Relaxed crystal structures

MnTiF6 (Fm-3m), relaxed in r2SCAN:
{"group": "Fm-3m", "cell": {"a": 7.921}, "sites": [["Ti", "4a", 0, 0, 0], ["Mn", "4b", 0.5, 0.5, 0.5], ["F", "24e", 0.2364, 0, 0]]}

MnSnF6 (Fm-3m), relaxed in r2SCAN:
{"group": "Fm-3m", "cell": {"a": 8.122}, "sites": [["Sn", "4a", 0, 0, 0], ["Mn", "4b", 0.5, 0.5, 0.5], ["F", "24e", 0.243, 0, 0]]}

MnSiF6 (Fm-3m), relaxed in r2SCAN:
{"group": "Fm-3m", "cell": {"a": 7.579}, "sites": [["Si", "4a", 0, 0, 0], ["Mn", "4b", 0.5, 0.5, 0.5], ["F", "24e", 0.223, 0, 0]]}

GdGaF6 (Fm-3m), relaxed in r2SCAN:
{"group": "Fm-3m", "cell": {"a": 8.207}, "sites": [["Ga", "4a", 0, 0, 0], ["Gd", "4b", 0.5, 0.5, 0.5], ["F", "24e", 0.2299, 0, 0]]}

FeAlF6 (Fm-3m), relaxed in r2SCAN:
{"group": "Fm-3m", "cell": {"a": 7.456}, "sites": [["Al", "4a", 0, 0, 0], ["Fe", "4b", 0.5, 0.5, 0.5], ["F", "24e", 0.2416, 0, 0]]}

FeScF6 (Fm-3m), relaxed in r2SCAN:
{"group": "Fm-3m", "cell": {"a": 7.886}, "sites": [["Sc", "4a", 0, 0, 0], ["Fe", "4b", 0.5, 0.5, 0.5], ["F", "24e", 0.2554, 0, 0]]}

MnPtF6 (Fm-3m), relaxed in r2SCAN:
{"group": "Fm-3m", "cell": {"a": 7.955}, "sites": [["Pt", "4a", 0, 0, 0], ["Mn", "4b", 0.5, 0.5, 0.5], ["F", "24e", 0.2468, 0, 0]]}
